Relaxed point defects in MoS2 (R3m)

Each is one defect in a periodic cell, named by the atoms that it adds and removes. Nearby atoms may have rearranged, and its site needn't be the most stable one. Unless it was free, the lattice is the bulk crystal's, which may come from another functional.

P in place of one S atom (Mo32PS63, charge -1), relaxed in r2SCAN+rVV10:
96
Lattice="-12.7008 0 0 -6.3504 -10.9993 0 -6.3504 -3.6664 12.3874" pbc="T T T"
Mo -9.526 -5.499 -0.001
Mo -3.176 -5.499 0
Mo -6.351 0 -0.001
Mo -0.001 0 -0.001
S -15.875 -9.165 1.552
S -12.701 -9.164 1.55
S -9.528 -9.165 1.552
S -6.351 -9.166 1.554
S -14.287 -6.417 1.551
S -11.115 -6.417 1.55
S -7.938 -6.416 1.554
S -4.764 -6.416 1.554
S -12.701 -3.669 1.552
S -9.526 -3.667 1.554
S -6.351 -3.667 1.554
S -3.176 -3.666 1.554
S -11.114 -0.917 1.554
S -7.938 -0.917 1.554
S -4.763 -0.917 1.554
S -1.589 -0.917 1.554
S -19.051 -10.999 4.643
S -15.872 -11.007 4.643
S -12.701 -11.003 4.641
S -9.529 -11.007 4.642
S -14.29 -8.251 4.644
S -11.111 -8.251 4.644
S -17.468 -8.243 4.643
S -7.933 -8.243 4.642
S -15.879 -5.498 4.641
S -12.7 -5.498 4.644
S -9.522 -5.498 4.642
S -6.351 -5.498 4.641
S -7.936 -2.751 4.641
S -4.765 -2.751 4.641
S -14.296 -2.749 4.641
S -11.105 -2.749 4.641
Mo -19.052 -12.827 6.191
Mo -20.635 -10.085 6.191
Mo -17.468 -10.085 6.192
Mo -14.286 -10.085 6.193
Mo -11.116 -10.085 6.193
Mo -15.878 -7.329 6.193
Mo -12.702 -7.333 6.195
Mo -9.525 -7.33 6.193
Mo -6.351 -7.327 6.197
Mo -14.292 -4.583 6.192
Mo -11.11 -4.583 6.193
Mo -7.936 -4.582 6.196
Mo -4.766 -4.582 6.195
Mo -9.521 -1.837 6.197
Mo -6.351 -1.836 6.195
Mo -3.181 -1.836 6.196
S -15.885 -11.001 7.749
S -9.517 -11.001 7.748
S -17.469 -8.256 7.749
S -14.292 -8.252 7.747
S -11.11 -8.252 7.747
S -7.933 -8.257 7.749
S -12.701 -5.496 7.746
S -14.285 -2.742 7.747
S -11.117 -2.741 7.749
P -19.051 -10.999 7.807
S -12.701 -11.003 7.751
S -15.879 -5.498 7.751
S -9.523 -5.498 7.751
S -6.351 -5.498 7.751
S -7.936 -2.751 7.752
S -4.765 -2.751 7.751
S -22.228 -12.834 10.83
S -19.052 -12.835 10.826
S -15.875 -12.833 10.83
S -12.701 -12.833 10.832
S -20.641 -10.082 10.826
S -17.462 -10.082 10.826
S -14.288 -10.082 10.831
S -11.113 -10.082 10.831
S -19.051 -7.332 10.829
S -15.876 -7.333 10.831
S -12.701 -7.333 10.831
S -9.526 -7.334 10.831
S -17.464 -4.583 10.832
S -14.288 -4.583 10.831
S -11.114 -4.583 10.831
S -7.938 -4.583 10.832
Mo -20.639 -11.915 12.379
Mo -17.466 -11.915 12.379
Mo -14.29 -11.915 12.385
Mo -11.114 -11.915 12.385
Mo -19.052 -9.167 12.379
Mo -12.702 -9.166 12.386
Mo -17.464 -6.417 12.385
Mo -14.289 -6.416 12.386
Mo -11.114 -6.416 12.385
Mo -7.939 -6.417 12.385
Mo -15.876 -3.666 12.385
Mo -9.527 -3.666 12.385

P in place of one S atom (Mo32PS63, atomic moments summing to 0.9 μB), relaxed in r2SCAN+rVV10:
96
Lattice="-12.7008 0 0 -6.3504 -10.9993 0 -6.3504 -3.6664 12.3874" pbc="T T T"
S -15.875 -9.167 1.549
S -12.701 -9.167 1.548
S -9.527 -9.167 1.549
S -14.288 -6.418 1.547
S -11.114 -6.418 1.546
S -7.938 -6.417 1.549
S -4.762 -6.417 1.549
S -12.701 -3.67 1.549
S -9.526 -3.669 1.549
S -6.351 -3.668 1.55
S -3.175 -3.669 1.55
S -6.351 -9.167 1.55
S -11.113 -0.919 1.55
S -7.938 -0.918 1.55
S -4.763 -0.919 1.55
S -1.588 -0.919 1.551
S -15.877 -11.005 4.65
S -12.701 -11.001 4.645
S -9.526 -11.005 4.649
S -17.471 -8.243 4.65
S -14.291 -8.25 4.647
S -11.11 -8.249 4.647
S -7.931 -8.242 4.649
S -15.878 -5.497 4.645
S -12.7 -5.497 4.646
S -9.523 -5.497 4.644
S -6.351 -5.497 4.644
S -14.295 -2.746 4.647
S -11.107 -2.746 4.647
S -7.937 -2.749 4.644
S -4.763 -2.749 4.644
S -19.051 -10.996 4.651
Mo -19.052 -12.825 6.201
Mo -20.636 -10.082 6.201
Mo -17.469 -10.083 6.203
Mo -14.289 -10.087 6.195
Mo -11.114 -10.086 6.195
Mo -15.88 -7.329 6.195
Mo -12.702 -7.333 6.195
Mo -9.523 -7.329 6.196
Mo -6.352 -7.322 6.204
Mo -14.293 -4.58 6.194
Mo -11.109 -4.58 6.194
Mo -7.937 -4.581 6.196
Mo -4.766 -4.581 6.196
Mo -9.519 -1.838 6.202
Mo -6.351 -1.836 6.196
Mo -3.182 -1.837 6.202
S -12.7 -11.002 7.747
S -14.29 -8.251 7.744
S -11.111 -8.25 7.744
S -15.877 -5.497 7.747
S -12.7 -5.497 7.743
S -9.524 -5.497 7.747
S -4.766 -2.752 7.749
S -14.288 -2.747 7.749
S -11.112 -2.747 7.749
P -19.051 -10.999 7.794
S -15.878 -11.002 7.751
S -9.523 -11.001 7.75
S -17.466 -8.248 7.752
S -7.935 -8.248 7.752
S -6.35 -5.493 7.751
S -7.934 -2.752 7.75
S -22.228 -12.833 10.829
S -19.052 -12.833 10.826
S -15.875 -12.834 10.829
S -12.701 -12.833 10.83
S -20.638 -10.084 10.825
S -17.465 -10.084 10.824
S -14.288 -10.083 10.829
S -11.114 -10.083 10.829
S -19.052 -7.332 10.828
S -15.877 -7.332 10.829
S -12.701 -7.333 10.829
S -9.526 -7.333 10.829
S -17.464 -4.583 10.83
S -14.289 -4.583 10.83
S -11.113 -4.584 10.83
S -7.938 -4.583 10.831
Mo -20.639 -11.916 12.377
Mo -17.466 -11.916 12.377
Mo -14.29 -11.916 12.381
Mo -11.114 -11.917 12.381
Mo -19.052 -9.168 12.376
Mo -15.877 -9.166 12.379
Mo -12.702 -9.166 12.381
Mo -9.526 -9.166 12.38
Mo -17.465 -6.417 12.381
Mo -14.289 -6.417 12.381
Mo -11.114 -6.418 12.382
Mo -7.938 -6.417 12.382
Mo -15.877 -3.667 12.382
Mo -12.702 -3.668 12.381
Mo -9.527 -3.667 12.382
Mo -6.351 -3.667 12.383
